Relaxed point defects in S4GeCu2Sr (I-42m)

Each is one defect in a periodic cell, named by the atoms that it adds and removes. Nearby atoms may have rearranged, and its site needn't be the most stable one. Unless it was free, the lattice is the bulk crystal's, which may come from another functional.

S in place of one Ge atom (Cu12Ge5S25Sr6, charge +2), relaxed in r2SCAN:
48
Lattice="-6.2671 0 8.3037 -6.2671 0 -8.3037 -3.1335 -9.4006 -4.1518" pbc="T T T"
S -7.509 -5.025 -9.652
S -7.508 -1.171 -6.971
S -7.49 -7.526 -6.93
Cu -6.264 -9.377 -6.258
Cu -9.395 -6.243 -6.227
Cu -6.336 -3.062 -6.162
S -4.356 -8.22 -5.477
S -10.649 -8.132 -5.482
S -8.098 -4.364 -5.464
S -4.404 -1.858 -5.451
Sr -12.552 -6.273 -4.199
Ge -9.4 -3.109 -4.16
Ge -3.134 -3.149 -4.153
Sr -6.251 -6.266 -4.106
Sr -6.273 -0.009 -4.044
S -10.702 -4.365 -2.858
S -14.445 -8.207 -2.806
S -8.146 -8.132 -2.832
S -4.358 -4.414 -2.799
S -8.201 -1.865 -2.757
Cu -12.536 -9.349 -2.064
Cu -3.034 -6.308 -2.091
Cu -9.406 -6.245 -2.088
Cu -12.445 -3.054 -2.125
Cu -9.392 -0.025 -2.093
Cu -6.245 -3.147 -1.995
S -11.297 -7.522 -1.371
S -4.986 -7.533 -1.313
S -7.527 -5.003 -1.334
S -5.004 -1.269 -1.33
S -11.287 -1.171 -1.349
Ge -12.526 -6.275 0.004
Ge -6.267 -6.268 -0.002
Sr -9.399 -3.158 0.025
Sr -3.138 -3.161 -0.03
Ge -6.267 -0.005 -0.002
S -0.008 0 0.001
S -7.548 -7.535 1.309
S -5.012 -5.001 1.33
S -7.54 -1.261 1.321
S -11.275 -5.031 1.359
Cu -6.293 -3.138 2.008
Cu -9.478 -6.315 2.088
Cu -3.132 -0.016 2.087
S -4.332 -1.861 2.744
S -8.167 -4.409 2.802
Sr -6.254 -0.015 4.037
S -8.125 -1.865 5.45

S in place of one Ge atom (Cu12Ge5S25Sr6, charge +1, atomic moments summing to 0.8 μB), loosely relaxed in r2SCAN:
48
Lattice="-6.2671 0 8.3037 -6.2671 0 -8.3037 -3.1335 -9.4006 -4.1518" pbc="T T T"
S -7.501 -4.985 -9.625
S -7.518 -7.515 -6.951
S -7.523 -1.208 -6.924
Cu -6.274 -9.371 -6.255
Cu -9.411 -6.253 -6.218
Cu -6.331 -3.079 -6.166
S -4.38 -8.182 -5.576
S -10.66 -8.139 -5.487
S -8.112 -4.391 -5.463
S -4.389 -1.876 -5.469
S -3.135 -9.394 -4.154
Sr -12.568 -6.311 -4.155
Ge -9.4 -3.127 -4.161
Sr -6.24 -6.299 -4.142
Sr -6.267 -0.006 -4.114
S -10.678 -4.41 -2.87
S -8.143 -8.137 -2.827
S -4.383 -4.417 -2.816
S -8.167 -1.877 -2.797
S -14.417 -8.156 -2.678
Cu -9.383 -6.253 -2.097
Cu -12.459 -3.107 -2.143
Cu -9.401 -0.04 -2.117
Cu -12.524 -9.347 -2.044
Cu -3.049 -6.256 -2.047
Cu -6.237 -3.138 -2.025
S -11.279 -1.232 -1.433
S -11.265 -7.508 -1.342
S -4.998 -7.516 -1.32
S -7.527 -4.986 -1.324
S -5.006 -1.261 -1.331
Ge -12.526 -6.265 0.006
Ge -6.269 -6.256 0
Sr -9.412 -3.129 -0.007
Sr -3.132 -3.132 -0.003
Ge -6.271 0 -0.001
S -7.534 -7.526 1.317
S -11.281 -4.998 1.341
S -5.008 -4.991 1.326
S -7.538 -1.259 1.33
Cu -9.467 -6.28 2.049
Cu -6.295 -3.134 2.03
Cu -3.128 -0.017 2.103
S -8.146 -4.416 2.817
S -4.356 -1.867 2.777
Ge -9.401 -3.16 4.15
Sr -6.26 -0.019 4.109
S -8.144 -1.882 5.466

Sr in place of one S atom (Cu12Ge6S23Sr7, charge +2), loosely relaxed in r2SCAN:
48
Lattice="-6.2671 0 8.3037 -6.2671 0 -8.3037 -3.1335 -9.4006 -4.1518" pbc="T T T"
Sr -8.102 -8.059 -10.12
S -7.668 -5.086 -9.828
Ge -6.341 -6.217 -8.343
S -7.691 -7.561 -7.153
S -7.341 -0.987 -6.91
Cu -6.405 -3.036 -6.408
Cu -6.339 -9.393 -6.337
Cu -9.394 -6.277 -6.229
S -4.445 -8.155 -5.758
S -4.367 -1.626 -5.539
S -10.636 -8.232 -5.397
S -8.108 -4.405 -5.432
Sr -12.482 -6.162 -4.498
Sr -6.284 -6.408 -4.233
Ge -9.428 -3.237 -4.098
Sr -6.584 -0.344 -3.734
S -4.688 -4.215 -3.152
S -10.728 -4.541 -2.857
S -8.119 -8.189 -2.71
S -8.318 -2.082 -2.544
Cu -12.546 -3.198 -2.241
Cu -9.335 -6.268 -2.137
Cu -6.313 -3.119 -2.004
Cu -9.484 -0.08 -2.015
Cu -3.582 -5.562 -1.816
S -11.392 -7.575 -1.447
S -11.38 -1.333 -1.41
S -4.77 -7.465 -1.327
S -7.479 -5.07 -1.33
S -4.921 -1.291 -1.299
Ge -6.161 -6.264 -0.034
Sr -9.491 -3.2 -0.029
Sr -2.91 -2.938 0.137
Ge -6.173 -0.056 0.054
S -7.369 -1.512 1.218
S -7.372 -7.56 1.308
S -4.884 -4.974 1.257
S -11.457 -4.93 1.29
Cu -6.065 -3.19 2.008
Cu -3.084 -0.036 1.969
Cu -9.376 -6.32 2.114
Cu -8.767 -0.333 2.442
S -8.274 -4.396 2.671
S -4.302 -1.877 2.89
Ge -9.18 -9.081 3.954
Ge -9.435 -3.058 4.028
Sr -6.161 -0.005 4.218
S -8.142 -1.925 5.408

Sr in place of one S atom (Cu12Ge6S23Sr7, charge +1, atomic moments summing to 0.7 μB), loosely relaxed in r2SCAN:
48
Lattice="-6.2671 0 8.3037 -6.2671 0 -8.3037 -3.1335 -9.4006 -4.1518" pbc="T T T"
Sr -7.99 -8.009 -10.023
S -7.789 -5.102 -10.027
S -7.62 -7.496 -7.151
S -7.405 -1.052 -6.92
S -5.128 -4.865 -6.741
Cu -6.3 -9.303 -6.404
Cu -6.436 -3.042 -6.394
Cu -9.37 -6.338 -6.209
S -4.393 -8.129 -5.677
S -4.356 -1.576 -5.557
S -10.646 -8.253 -5.385
S -8.176 -4.389 -5.423
Sr -12.461 -6.156 -4.441
Sr -6.317 -6.389 -4.29
Ge -9.45 -3.218 -4.052
Sr -6.536 -0.306 -3.709
S -4.768 -4.152 -3.192
S -10.74 -4.514 -2.779
S -8.1 -8.221 -2.73
S -8.323 -2.039 -2.525
Cu -12.638 -3.218 -2.202
Cu -9.404 -6.337 -2.093
Cu -3.673 -5.645 -2.005
Cu -6.351 -3.088 -1.977
Cu -9.536 -0.077 -1.993
S -11.351 -7.702 -1.614
S -11.409 -1.361 -1.379
S -4.791 -7.505 -1.34
S -7.5 -5.1 -1.336
S -4.871 -1.262 -1.335
Ge -12.453 -6.062 -0.086
Ge -6.162 -6.281 -0.039
Sr -9.53 -3.243 -0.003
Ge -6.15 -0.08 0.03
Sr -9.339 -9.35 0.088
Sr -2.911 -3.01 0.051
S -7.3 -1.633 1.107
S -7.389 -7.534 1.346
S -4.848 -5.021 1.253
Cu -5.942 -3.206 2.003
Cu -3.092 -0.042 1.967
Cu -9.38 -6.26 2.212
Cu -8.717 -0.452 2.276
S -8.217 -4.346 2.716
S -4.329 -1.849 2.956
Ge -9.187 -9.14 4.046
Ge -9.454 -3.02 4.024
S -8.176 -1.854 5.4

Sr in place of one Cu atom (Cu11Ge6S24Sr7, charge +1), loosely relaxed in r2SCAN:
48
Lattice="-6.2671 0 8.3037 -6.2671 0 -8.3037 -3.1335 -9.4006 -4.1518" pbc="T T T"
S -7.307 -4.676 -9.41
S -7.561 -7.513 -7.113
S -7.441 -1.22 -6.869
Cu -9.381 -6.261 -6.347
Cu -6.212 -3.13 -6.288
Cu -12.555 -9.32 -6.241
Cu -6.236 -9.294 -6.207
S -10.588 -8.207 -5.615
S -8.178 -4.341 -5.584
S -4.287 -1.863 -5.592
S -4.411 -8.057 -5.292
Sr -12.311 -6.336 -4.291
Sr -6.497 -6.258 -4.236
Ge -9.419 -3.157 -4.175
Ge -3.145 -3.049 -4.138
Sr -6.217 -0.226 -4.076
S -14.081 -8.317 -2.99
S -4.713 -4.17 -3.012
S -10.648 -4.428 -2.86
S -8.21 -8.168 -2.825
S -8.258 -1.861 -2.794
Cu -9.394 -6.263 -2.058
Cu -12.419 -3.024 -2.097
Cu -6.418 -2.993 -2.107
Sr -3.134 -6.263 -2.04
S -7.532 -5.036 -1.363
S -11.277 -1.215 -1.404
S -11.247 -7.488 -1.338
S -4.955 -1.222 -1.344
S -5.229 -7.862 -1.13
Sr -9.456 -3.159 -0.069
Sr -9.412 -9.386 0.019
Ge -6.363 -6.327 0.007
Ge -12.444 -6.213 0.031
Ge -12.492 -0.028 0.013
Ge -6.27 -0.036 -0.033
Sr -3.115 -2.936 0.136
S -4.967 -5.041 1.172
S -7.484 -1.377 1.253
S -7.612 -7.471 1.418
S -11.22 -5.025 1.439
Cu -6.319 -3.274 2.103
Cu -9.163 -0.057 2.052
Cu -3.311 -0.146 2.133
Cu -9.396 -6.209 2.224
S -4.492 -1.942 2.843
S -8.088 -4.459 3.069
S -8.176 -1.821 5.538

Cu in place of one S atom (Cu13Ge6S23Sr6, charge +1), loosely relaxed in r2SCAN:
48
Lattice="-6.2671 0 8.3037 -6.2671 0 -8.3037 -3.1335 -9.4006 -4.1518" pbc="T T T"
S -7.8 -5.392 -9.888
Ge -6.436 -6.409 -8.427
S -7.374 -1.236 -6.957
S -7.533 -7.604 -6.93
Cu -6.251 -3.209 -6.327
Cu -9.364 -6.281 -6.191
Cu -12.569 -9.294 -6.146
S -10.637 -8.182 -5.534
S -8.169 -4.378 -5.495
S -4.3 -8.177 -5.397
S -4.483 -1.991 -5.369
Sr -12.454 -6.176 -4.431
Sr -6.26 -6.321 -4.25
Ge -9.415 -9.377 -4.106
Ge -9.416 -3.117 -4.122
Sr -6.328 -0.108 -4.016
Ge -15.412 -9.09 -3.837
S -8.31 -7.997 -2.757
S -10.782 -4.352 -2.822
S -4.483 -4.36 -2.838
S -8.19 -1.917 -2.719
Cu -14.087 -7.769 -2.397
Cu -9.165 -5.945 -2.378
Cu -12.217 -2.551 -2.257
Cu -6.202 -2.973 -2.013
Cu -3.523 -6.276 -1.94
Cu -3.022 -0.018 -1.934
S -11.78 -7.754 -1.699
S -7.397 -4.911 -1.385
S -5.099 -7.692 -1.312
S -4.899 -1.225 -1.193
S -11.066 -1.092 -1.002
Sr -9.551 -9.235 -0.122
Ge -6.289 -6.289 -0.049
Sr -9.377 -3.228 -0.004
Sr -2.961 -3.164 -0.047
S -11.368 -5.099 1.095
S -4.945 -5.04 1.234
S -7.592 -7.495 1.277
S -7.469 -1.381 1.314
Cu -6.138 -3.196 1.929
Cu -9.515 -6.275 2.059
Cu -9.425 -0.407 2.163
Cu -2.996 -0.26 2.177
S -8.206 -4.42 2.721
S -4.459 -1.831 2.928
Ge -9.345 -3.204 4.186
S -8.046 -1.916 5.514

Cu in place of one S atom (Cu13Ge6S23Sr6, charge -1), relaxed in r2SCAN:
48
Lattice="-6.2671 0 8.3037 -6.2671 0 -8.3037 -3.1335 -9.4006 -4.1518" pbc="T T T"
Cu -8.113 -8.024 -10.6
S -7.523 -5.008 -9.681
Ge -6.294 -6.301 -8.326
S -7.582 -7.494 -6.968
S -7.416 -1.099 -6.971
Cu -6.295 -3.022 -6.336
Cu -9.419 -6.237 -6.249
S -4.478 -8.164 -5.68
S -8.122 -4.364 -5.47
S -4.325 -1.836 -5.481
S -10.635 -8.162 -5.433
Sr -6.249 -6.329 -4.259
Ge -3.149 -3.192 -4.173
Sr -12.604 -6.4 -4.101
Ge -9.401 -3.153 -4.123
Sr -6.259 -0.082 -4.055
S -10.673 -4.467 -2.866
S -4.497 -4.397 -2.874
S -8.073 -8.159 -2.792
S -8.151 -1.92 -2.747
Cu -12.483 -3.129 -2.119
Cu -6.255 -3.108 -2.098
Cu -3.178 -0.046 -2.093
Cu -9.321 -6.26 -1.979
Cu -9.426 -0.008 -1.958
Cu -12.479 -9.373 -1.857
Cu -3.225 -6.051 -1.798
S -11.154 -7.507 -1.262
S -4.924 -7.507 -1.292
S -7.502 -4.998 -1.294
S -11.285 -1.27 -1.332
S -4.974 -1.284 -1.275
Ge -6.226 -6.251 0.021
Sr -9.42 -3.096 -0.002
Sr -2.998 -3.034 0.102
Ge -6.235 -0.019 0.064
S -4.971 -4.952 1.321
S -11.364 -4.917 1.266
S -7.474 -7.507 1.377
S -7.506 -1.27 1.393
Cu -9.518 -6.267 2.036
Cu -3.065 -0.01 1.99
Cu -6.252 -3.132 2.093
S -8.15 -4.464 2.817
S -4.369 -1.862 2.871
Ge -9.198 -9.055 4.157
Sr -6.24 -0.038 4.309
S -8.161 -1.963 5.492

Cu in place of one Sr atom (Cu13Ge6S24Sr5, charge -1), relaxed in r2SCAN:
48
Lattice="-6.2671 0 8.3037 -6.2671 0 -8.3037 -3.1335 -9.4006 -4.1518" pbc="T T T"
S -7.448 -5.015 -9.664
Cu -10.954 -9.342 -8.268
Ge -6.28 -6.324 -8.279
S -7.602 -7.607 -7.069
S -7.531 -1.277 -7.134
Cu -12.507 -9.311 -6.22
Cu -9.334 -6.33 -6.188
Cu -6.273 -3.043 -6.247
S -4.356 -8.177 -5.585
S -8.12 -4.399 -5.507
S -10.636 -8.116 -5.352
S -4.442 -1.835 -5.445
Sr -6.251 -6.322 -4.29
Ge -9.311 -3.098 -4.155
Sr -12.463 -6.205 -4.104
S -14.362 -8.104 -2.947
S -4.376 -4.469 -2.885
S -7.961 -1.779 -2.947
S -8.081 -8.123 -2.785
S -10.545 -4.336 -2.769
Cu -3.045 -6.279 -2.171
Cu -3.198 -0.007 -2.151
Cu -9.382 -6.268 -2.074
Cu -12.515 -3.114 -2.08
Cu -12.614 -9.385 -2.012
Cu -6.15 -3.102 -2.047
S -11.18 -1.266 -1.365
S -11.247 -7.538 -1.32
S -7.442 -4.971 -1.348
S -4.857 -7.577 -1.228
S -4.937 -1.295 -1.222
Ge -6.213 -6.262 -0.009
Sr -3.091 -3.221 -0.021
Ge -6.216 -0.014 0.048
Sr -9.377 -3.146 0.097
S -7.534 -7.503 1.274
S -11.304 -5.009 1.341
S -4.988 -5.021 1.367
S -7.505 -1.243 1.386
Cu -9.394 -6.257 2.064
Cu -6.244 -3.127 2.056
Cu -3.078 -0.024 2.084
S -8.121 -4.404 2.818
S -4.355 -1.888 2.825
Ge -9.352 -9.397 4.086
Ge -9.429 -3.127 4.105
Sr -6.264 -0.043 4.149
S -8.156 -1.905 5.472

Cu in place of one Ge atom (Cu13Ge5S24Sr6, charge -3), loosely relaxed in r2SCAN:
48
Lattice="-6.2671 0 8.3037 -6.2671 0 -8.3037 -3.1335 -9.4006 -4.1518" pbc="T T T"
S -7.441 -4.925 -9.643
Ge -6.264 -6.263 -8.301
S -7.648 -7.532 -7.102
S -7.595 -1.262 -6.953
Cu -6.349 -3.067 -6.351
Cu -6.25 -9.315 -6.2
Cu -9.476 -6.319 -6.224
S -4.321 -1.917 -5.561
S -10.684 -8.17 -5.458
S -4.421 -8.099 -5.511
S -8.214 -4.472 -5.492
Sr -6.272 -0.005 -4.579
Sr -6.246 -6.333 -4.258
Ge -9.399 -3.156 -4.155
Sr -12.547 -6.333 -4.053
S -8.026 -1.888 -2.952
S -4.414 -4.435 -2.871
S -8.115 -8.17 -2.848
S -14.373 -8.095 -2.795
S -10.581 -4.47 -2.817
Cu -12.546 -9.316 -2.127
Cu -9.317 -6.311 -2.073
Cu -3.068 -6.267 -2.144
Cu -6.216 -3.123 -2.148
Cu -12.461 -3.073 -1.956
Cu -9.394 -0.045 -2.049
S -5.075 -7.459 -1.404
S -11.202 -1.269 -1.372
S -7.536 -4.963 -1.289
S -4.97 -1.26 -1.315
S -11.148 -7.518 -1.211
Sr -9.481 -3.097 -0.052
Ge -6.262 -6.231 0.004
Cu -12.52 -0.007 -0.006
Ge -6.268 -0.028 0
Sr -3.048 -3.089 0.055
S -4.987 -4.959 1.289
S -11.359 -4.922 1.34
S -7.567 -1.257 1.319
S -7.461 -7.463 1.4
Cu -3.139 -0.046 2.041
Cu -9.455 -6.27 2.161
Cu -6.314 -3.125 2.157
S -8.111 -4.441 2.873
S -4.505 -1.884 2.949
Ge -9.399 -3.148 4.147
Sr -6.26 0 4.571
S -8.218 -1.912 5.555

Cu in place of one Ge atom (Cu13Ge5S24Sr6, charge -2, atomic moments summing to 0.9 μB), loosely relaxed in r2SCAN:
48
Lattice="-6.2671 0 8.3037 -6.2671 0 -8.3037 -3.1335 -9.4006 -4.1518" pbc="T T T"
S -7.466 -4.945 -9.631
Ge -6.265 -6.263 -8.299
S -7.632 -7.513 -7.073
S -7.567 -1.197 -6.921
Cu -9.455 -6.274 -6.267
Cu -6.344 -3.054 -6.329
Cu -6.291 -9.343 -6.241
S -4.436 -8.167 -5.568
S -10.664 -8.151 -5.477
S -8.164 -4.427 -5.495
S -4.335 -1.924 -5.527
Sr -6.273 -0.013 -4.425
Sr -6.241 -6.353 -4.241
Ge -9.399 -3.15 -4.158
Sr -12.554 -6.35 -4.07
S -4.406 -4.458 -2.856
S -8.052 -1.9 -2.91
S -8.134 -8.155 -2.831
S -10.627 -4.426 -2.813
S -14.357 -8.156 -2.728
Cu -12.507 -9.352 -2.071
Cu -3.041 -6.301 -2.121
Cu -6.211 -3.133 -2.128
Cu -9.376 -0.049 -2.059
Cu -9.339 -6.276 -2.043
Cu -12.464 -3.053 -1.977
S -5.059 -7.476 -1.376
S -11.23 -1.203 -1.391
S -7.537 -4.957 -1.29
S -4.981 -1.26 -1.326
S -11.171 -7.503 -1.241
Sr -9.476 -3.066 -0.062
Ge -6.262 -6.228 0.001
Ge -6.267 -0.016 -0.003
Sr -3.058 -3.062 0.062
S -4.99 -4.952 1.29
S -11.323 -4.945 1.329
S -7.551 -1.261 1.321
S -7.469 -7.484 1.369
Cu -9.483 -6.319 2.127
Cu -6.321 -3.133 2.135
Cu -3.154 -0.043 2.056
S -8.126 -4.465 2.852
S -4.481 -1.894 2.907
Ge -9.399 -3.184 4.148
Cu -9.39 -9.343 4.153
Sr -6.259 -0.014 4.419
S -8.203 -1.92 5.521

Ge in place of one S atom (Cu12Ge7S23Sr6, charge -2), loosely relaxed in r2SCAN:
48
Lattice="-6.2671 0 8.3037 -6.2671 0 -8.3037 -3.1335 -9.4006 -4.1518" pbc="T T T"
Ge -9.352 -9.373 -12.389
S -7.394 -4.944 -9.626
Sr -9.39 -9.358 -8.312
S -7.669 -1.398 -7.182
S -7.532 -7.491 -6.972
Cu -6.244 -2.988 -6.27
Cu -12.569 -9.394 -6.185
Cu -9.392 -6.242 -6.237
S -4.452 -8.241 -5.536
S -10.633 -8.15 -5.509
S -4.377 -1.805 -5.496
S -8.11 -4.418 -5.45
Sr -6.223 -6.353 -4.165
Sr -12.548 -6.253 -4.22
Ge -9.391 -3.164 -4.159
Ge -3.205 -3.159 -4.207
Ge -9.4 -9.396 -4.145
S -10.614 -4.459 -2.856
S -8.13 -8.162 -2.817
S -4.466 -4.398 -2.818
S -8.157 -1.864 -2.831
Ge -14.361 -8.079 -2.633
Cu -3.053 -6.136 -2.406
Cu -12.31 -9.109 -2.294
Cu -3.176 -0.047 -2.1
Cu -9.324 -6.254 -2.036
Cu -12.497 -3.132 -2.034
Cu -6.327 -3.11 -2.038
S -11.312 -1.307 -1.4
S -5.073 -7.556 -1.346
S -7.539 -4.969 -1.253
S -5.015 -1.266 -1.326
S -11.063 -7.475 -1.124
Sr -3.184 -3.264 -0.114
Ge -6.318 -6.336 0.013
Ge -12.482 -6.237 0.044
Sr -9.468 -3.083 0.026
S -5.027 -5.048 1.324
S -7.526 -1.25 1.329
S -7.561 -7.532 1.411
S -11.307 -4.946 1.42
Cu -6.267 -3.15 2.096
Cu -3.049 -0.058 2.069
Cu -9.46 -6.337 2.249
S -8.166 -4.381 2.753
S -4.409 -1.905 2.837
Sr -6.251 -0.09 4.3
S -8.204 -1.948 5.466

Ge in place of one S atom (Cu12Ge7S23Sr6, charge -1, atomic moments summing to 0.6 μB), relaxed in r2SCAN:
48
Lattice="-6.2671 0 8.3037 -6.2671 0 -8.3037 -3.1335 -9.4006 -4.1518" pbc="T T T"
S -7.448 -4.961 -9.615
S -7.615 -1.325 -7.074
S -7.549 -7.496 -7.009
Cu -12.555 -9.396 -6.202
Cu -9.386 -6.246 -6.235
Cu -6.274 -3.057 -6.231
S -4.441 -8.227 -5.573
S -10.625 -8.141 -5.494
S -8.114 -4.405 -5.451
S -4.393 -1.844 -5.484
Sr -6.23 -6.336 -4.189
Sr -12.466 -6.174 -4.239
Ge -3.172 -3.153 -4.181
Ge -9.392 -9.397 -4.14
Ge -9.385 -3.149 -4.141
Sr -6.269 -0.005 -4.131
S -8.118 -8.157 -2.81
Ge -14.335 -8.034 -2.801
S -10.605 -4.429 -2.811
S -4.435 -4.405 -2.824
S -8.14 -1.872 -2.807
Cu -12.431 -9.229 -2.211
Cu -3.231 -6.297 -2.233
Cu -3.184 -0.01 -2.139
Cu -9.339 -6.262 -2.02
Cu -12.532 -3.155 -2.021
Cu -6.283 -3.118 -2.042
S -11.313 -1.314 -1.425
S -5.023 -7.537 -1.312
S -7.519 -4.984 -1.278
S -5.004 -1.262 -1.324
S -11.116 -7.492 -1.182
Sr -3.144 -3.198 -0.063
Ge -6.288 -6.293 0.025
Ge -12.489 -6.238 0.021
Sr -9.455 -3.101 0.012
Ge -12.52 -0.012 -0.007
S -5.009 -5.013 1.332
S -7.536 -1.243 1.334
S -7.53 -7.529 1.39
S -11.291 -4.973 1.4
Cu -6.271 -3.124 2.087
Cu -3.093 -0.028 2.06
Cu -9.426 -6.333 2.167
S -8.164 -4.378 2.768
S -4.395 -1.902 2.838
Sr -6.249 -0.069 4.256
S -8.195 -1.913 5.468

Ge in place of one Cu atom (Cu11Ge7S24Sr6, charge +1), relaxed in r2SCAN:
48
Lattice="-6.2671 0 8.3037 -6.2671 0 -8.3037 -3.1335 -9.4006 -4.1518" pbc="T T T"
S -7.539 -5.032 -9.693
S -7.524 -7.538 -6.991
S -7.517 -1.247 -6.936
Cu -12.558 -9.32 -6.258
Cu -6.283 -3.138 -6.257
Cu -6.223 -9.347 -6.206
Cu -9.377 -6.281 -6.192
S -10.611 -8.167 -5.497
S -8.175 -4.369 -5.503
S -4.374 -1.889 -5.486
S -4.362 -8.086 -5.363
Sr -12.428 -6.315 -4.186
Sr -6.377 -6.242 -4.17
Ge -9.424 -3.126 -4.148
Ge -3.167 -3.097 -4.102
Sr -6.248 -0.058 -4.118
S -14.182 -8.352 -2.806
S -8.153 -8.133 -2.77
S -10.667 -4.402 -2.813
S -4.622 -4.184 -2.808
S -8.218 -1.815 -2.812
Ge -3.138 -6.296 -2.666
Cu -9.398 -6.253 -2.057
Cu -12.51 -3.131 -2.12
Cu -6.391 -2.939 -2.056
S -11.281 -1.256 -1.373
S -11.252 -7.54 -1.339
S -4.987 -7.531 -1.341
S -7.529 -4.985 -1.344
S -4.954 -1.216 -1.282
Ge -12.531 -6.296 -0.018
Ge -6.274 -6.231 -0.009
Sr -9.438 -3.139 -0.008
Sr -3.128 -3.125 0.034
Ge -12.49 -0.048 0.023
Ge -6.241 -0.004 0.031
S -7.531 -7.491 1.324
S -11.316 -5.001 1.321
S -4.992 -5.016 1.324
S -7.472 -1.349 1.314
Cu -6.263 -3.206 2.064
Cu -9.217 -0.138 2.122
Cu -3.156 -0.012 2.084
Cu -9.421 -6.234 2.268
S -4.406 -1.872 2.822
S -8.145 -4.428 2.951
Sr -6.251 -0.007 4.179
S -8.156 -1.858 5.539
